Relaxed structures: I4/mmm Dy2O2Te(103) on P-4m2 AlInAs2(112) [zincblende (110)]

3 cells of Dy2O2Te(103) on 2 of AlInAs2(112), with [33-1] along [20-1]; the film is strained by +0.1% and −2.4% in the plane and +1.5% along its normal. The learned potential PET-MAD placed the film on the substrate, for up to three pairs of terminations. DFT then relaxed up to 6 Å on each side of the interface, with the rest of the substrate held and the rest of the film rigid, and the same atoms of each slab alone.

The interface (22 Al, 44 As, 48 Dy, 22 In, 48 O and 24 Te atoms), relaxed in r2SCAN+rVV10:
208
Lattice="5.8546 8.3105 0 -5.8546 8.3105 0 0 0 60.48" pbc="T T F"
As -1.545 10.134 7.912
As 4.309 10.134 7.912
As -1.749 6.201 8.086
As 4.106 6.201 8.086
In -0.421 4.046 8.674
Al -0.433 8.14 8.718
Al 5.421 8.14 8.718
In -0.421 12.356 8.674
Al -2.927 6.101 10.243
Al 2.928 6.101 10.243
As -4.395 8.08 10.236
As 1.459 8.08 10.236
In -2.907 10.237 10.19
In 2.947 10.237 10.19
As 1.482 4.103 10.43
As 1.482 12.414 10.43
As -1.48 6.022 12.277
As -1.48 14.332 12.277
Al -0.013 4.028 12.407
In -0.025 8.201 12.413
As -1.504 10.363 12.446
As 4.35 10.363 12.446
Al -0.013 12.339 12.407
In -0.025 16.512 12.413
As 1.464 3.958 14.372
As 1.464 12.268 14.372
In -2.927 6.125 14.461
In 2.927 6.125 14.461
As -4.391 8.292 14.55
As 1.464 8.292 14.55
Al -2.927 10.28 14.461
Al 2.927 10.28 14.461
As -1.464 10.206 16.449
As 4.391 10.206 16.449
In 0 4.063 16.538
Al 0 8.218 16.538
In 0 12.373 16.538
Al 0 16.529 16.538
As -1.464 6.23 16.627
As -1.464 14.541 16.627
As -4.391 8.144 18.527
As 1.464 8.144 18.527
Al -2.927 6.156 18.616
Al 2.927 6.156 18.616
In -2.927 10.311 18.616
In 2.927 10.311 18.616
As 1.464 4.168 18.705
As 1.464 12.478 18.705
As -1.464 6.081 20.604
As -1.464 14.392 20.604
Al 0 4.093 20.693
In 0 8.249 20.693
Al 0 12.404 20.693
In 0 16.559 20.693
As -1.464 2.106 20.782
As -1.464 10.416 20.782
As 1.464 4.019 22.682
As 1.464 12.33 22.682
In -2.927 6.187 22.771
In 2.927 6.187 22.771
Al -2.927 10.342 22.771
Al 2.927 10.342 22.771
As -4.391 8.354 22.86
As 1.464 8.354 22.86
As -1.438 10.269 24.715
In -0.054 4.109 24.804
Al -0.012 8.288 24.824
As 4.37 10.251 24.784
In 0.076 12.407 24.942
As -1.388 14.584 24.856
Al 0.022 16.584 24.86
As -1.489 6.287 24.963
Al 2.844 6.25 26.667
As 1.567 4.181 26.833
As 1.509 8.313 26.754
In -2.952 10.263 26.813
As -4.394 8.085 26.9
Al -2.884 6.118 27.019
In 3.014 10.47 27.03
As 1.394 12.534 27.265
As 3.909 6.155 28.782
In 5.511 8.184 28.819
In -0.082 8.259 28.806
Al 0.317 4.265 28.895
As -1.371 6.037 28.927
As -1.663 10.371 29.048
Al -0.509 12.526 28.991
As -1.213 2.282 29.138
O 1.115 4.364 30.556
O -0.466 12.709 30.817
O -2.795 4.451 31.259
Dy 3.117 5.231 31.4
Te 1.274 8.038 31.415
Dy 1.198 2.291 31.69
Dy -0.891 5.282 31.68
Dy -0.742 10.588 31.768
Dy 3.18 10.662 31.751
Te 5.225 7.843 31.913
Te -2.715 7.938 31.979
Dy 1.25 13.527 31.994
O -2.708 11.539 32.325
O -0.688 3.167 32.432
O 1.18 11.393 32.531
O 1.228 1.892 33.877
O 3.191 10.139 33.92
O -0.765 10.163 33.941
Te 1.231 5.444 34.332
Dy -0.727 2.654 34.615
Dy 3.201 8.037 34.61
Dy -4.612 8.077 34.607
Dy -0.78 8.053 34.606
Dy -2.696 10.988 34.59
Te -2.675 5.294 34.725
Dy 1.22 10.92 34.681
Te -0.744 13.618 34.653
O 1.22 8.811 35.319
O -2.693 8.9 35.387
O 5.135 8.863 35.355
O -4.634 7.53 36.78
O -0.731 7.53 36.78
O 3.172 7.53 36.78
Te 1.222 2.715 37.5
Dy -0.731 5.425 37.483
Dy 3.172 5.425 37.483
Dy -2.682 8.325 37.511
Dy 1.221 8.325 37.511
Dy 5.124 8.325 37.511
Te -0.729 11.026 37.5
Te 3.174 11.026 37.5
Dy 1.22 13.736 37.483
O -2.683 6.221 38.214
O 1.22 6.221 38.214
O -0.732 14.532 38.214
O -0.731 4.915 39.655
O 3.172 4.915 39.655
O 1.22 13.225 39.655
Dy -0.731 2.81 40.358
Dy -2.682 5.71 40.386
Dy 1.221 5.71 40.386
Te -4.632 8.411 40.375
Te -0.729 8.411 40.375
Te 3.174 8.411 40.375
Dy -2.683 11.121 40.358
Dy 1.22 11.121 40.358
Dy -0.73 14.02 40.386
O 1.22 3.606 41.088
O -0.732 11.917 41.088
O 3.171 11.917 41.088
O -0.731 2.3 42.53
O -2.683 10.61 42.53
O 1.22 10.61 42.53
Te -0.729 5.795 43.25
Te 3.174 5.795 43.25
Dy -2.683 8.505 43.233
Dy 1.22 8.505 43.233
Dy 5.123 8.505 43.233
Te 1.222 14.106 43.25
Dy 1.221 3.094 43.261
Dy -0.73 11.405 43.261
Dy 3.173 11.405 43.261
O -4.635 9.302 43.963
O -0.732 9.302 43.963
O 3.171 9.302 43.963
O -2.683 7.995 45.405
O 1.22 7.995 45.405
O 5.123 7.995 45.405
Te -0.729 3.18 46.125
Dy -2.683 5.89 46.108
Dy 1.22 5.89 46.108
Dy -4.633 8.79 46.136
Dy -0.73 8.79 46.136
Dy 3.173 8.79 46.136
Te -2.681 11.491 46.125
Te 1.222 11.491 46.125
Dy -0.731 14.201 46.108
O -4.635 6.686 46.838
O -0.732 6.686 46.838
O 3.171 6.686 46.838
O -2.683 5.375 48.262
O 1.22 5.375 48.262
O -0.731 13.686 48.262
Dy 1.22 3.261 48.903
Dy -0.732 11.571 48.903
Dy 3.171 11.571 48.903
Dy -0.731 6.179 49.033
Dy 3.172 6.179 49.033
Te -2.683 8.858 49.022
Te 1.22 8.858 49.022
Te 5.123 8.858 49.022
Dy 1.22 14.489 49.033
O -0.732 4.035 49.633
O -2.683 12.345 49.633
O 1.22 12.345 49.633
O 1.22 2.772 51.107
O -0.732 11.082 51.107
O 3.171 11.082 51.107
Dy -0.732 3.596 51.764
Dy -2.683 11.907 51.764
Dy 1.22 11.907 51.764
Te -2.682 6.241 51.908
Te 1.221 6.241 51.908
Dy -4.637 9.035 51.873
Dy -0.734 9.035 51.873
Dy 3.169 9.035 51.873
Te -0.73 14.552 51.908
O -0.73 1.523 52.58
O -2.682 9.833 52.58
O 1.221 9.833 52.58

The strained slab of I4/mmm Dy2O2Te(103) alone (48 Dy, 48 O and 24 Te atoms), relaxed in r2SCAN+rVV10:
120
Lattice="5.8546 8.3105 0 -5.8546 8.3105 0 0 0 34.56" pbc="T T F"
O -2.683 4.378 6.524
O 1.22 4.378 6.524
O -0.731 12.688 6.524
Dy -0.731 5.171 7.223
Dy 3.172 5.171 7.223
Te -2.683 7.987 7.186
Te 1.22 7.987 7.186
Te 5.123 7.987 7.186
Dy 1.22 13.482 7.223
Dy 1.22 2.3 7.327
Dy -0.731 10.611 7.327
Dy 3.172 10.611 7.327
O -0.731 3.125 7.989
O -2.683 11.435 7.989
O 1.22 11.435 7.989
O 1.22 1.872 9.458
O -0.731 10.182 9.458
O 3.172 10.182 9.458
Te -2.683 5.349 10.069
Te 1.22 5.349 10.069
Dy -4.635 8.04 10.057
Dy -0.731 8.04 10.057
Dy 3.172 8.04 10.057
Te -0.732 13.66 10.069
Dy -0.731 2.643 10.184
Dy -2.683 10.953 10.184
Dy 1.22 10.953 10.184
O -2.683 8.839 10.826
O 1.22 8.839 10.826
O 5.123 8.839 10.826
O -4.635 7.532 12.25
O -0.732 7.532 12.25
O 3.171 7.532 12.25
Te 1.222 2.717 12.97
Dy -0.732 5.427 12.953
Dy 3.171 5.427 12.953
Dy -2.682 8.327 12.981
Dy 1.221 8.327 12.981
Dy 5.124 8.327 12.981
Te -0.73 11.028 12.97
Te 3.173 11.028 12.97
Dy 1.22 13.738 12.953
O -2.684 6.223 13.683
O 1.219 6.223 13.683
O -0.732 14.534 13.683
O -0.732 4.917 15.125
O 3.171 4.917 15.125
O 1.22 13.227 15.125
Dy -0.732 2.812 15.828
Te -4.633 8.412 15.845
Te -0.73 8.412 15.845
Te 3.173 8.412 15.845
Dy -2.683 11.123 15.828
Dy 1.22 11.123 15.828
Dy -2.682 5.712 15.856
Dy 1.221 5.712 15.856
Dy -0.731 14.022 15.856
O 1.219 3.608 16.558
O -0.732 11.919 16.558
O 3.171 11.919 16.558
O -0.732 2.301 18
O -2.683 10.612 18
O 1.22 10.612 18
Dy 1.221 3.096 18.731
Te -0.73 5.797 18.719
Te 3.173 5.797 18.719
Dy -2.683 8.507 18.702
Dy 1.22 8.507 18.702
Dy 5.123 8.507 18.702
Dy -0.731 11.407 18.731
Dy 3.172 11.407 18.731
Te 1.222 14.108 18.719
O -4.635 9.303 19.433
O -0.732 9.303 19.433
O 3.171 9.303 19.433
O -2.683 7.997 20.875
O 1.22 7.997 20.875
O 5.123 7.997 20.875
Te -0.73 3.182 21.594
Dy -2.683 5.892 21.577
Dy 1.22 5.892 21.577
Dy -4.634 8.791 21.606
Dy -0.731 8.791 21.606
Dy 3.172 8.791 21.606
Te -2.681 11.492 21.594
Te 1.222 11.492 21.594
Dy -0.732 14.203 21.577
O -4.635 6.688 22.308
O -0.732 6.688 22.308
O 3.171 6.688 22.308
O -2.683 5.377 23.731
O 1.22 5.377 23.731
O -0.732 13.688 23.731
Dy 1.219 3.263 24.372
Dy -0.732 11.573 24.372
Dy 3.171 11.573 24.372
Dy -0.732 6.181 24.502
Dy 3.171 6.181 24.502
Te -2.683 8.86 24.492
Te 1.22 8.86 24.492
Te 5.123 8.86 24.492
Dy 1.22 14.491 24.502
O -0.732 4.037 25.102
O -2.683 12.347 25.102
O 1.22 12.347 25.102
O 1.22 2.774 26.577
O -0.732 11.084 26.577
O 3.171 11.084 26.577
Dy -0.732 3.598 27.233
Dy -2.684 11.909 27.233
Dy 1.219 11.909 27.233
Dy -4.637 9.037 27.343
Dy -0.734 9.037 27.343
Dy 3.169 9.037 27.343
Te -2.683 6.243 27.378
Te 1.221 6.243 27.378
Te -0.731 14.553 27.378
O -0.731 1.524 28.049
O -2.682 9.835 28.049
O 1.221 9.835 28.049
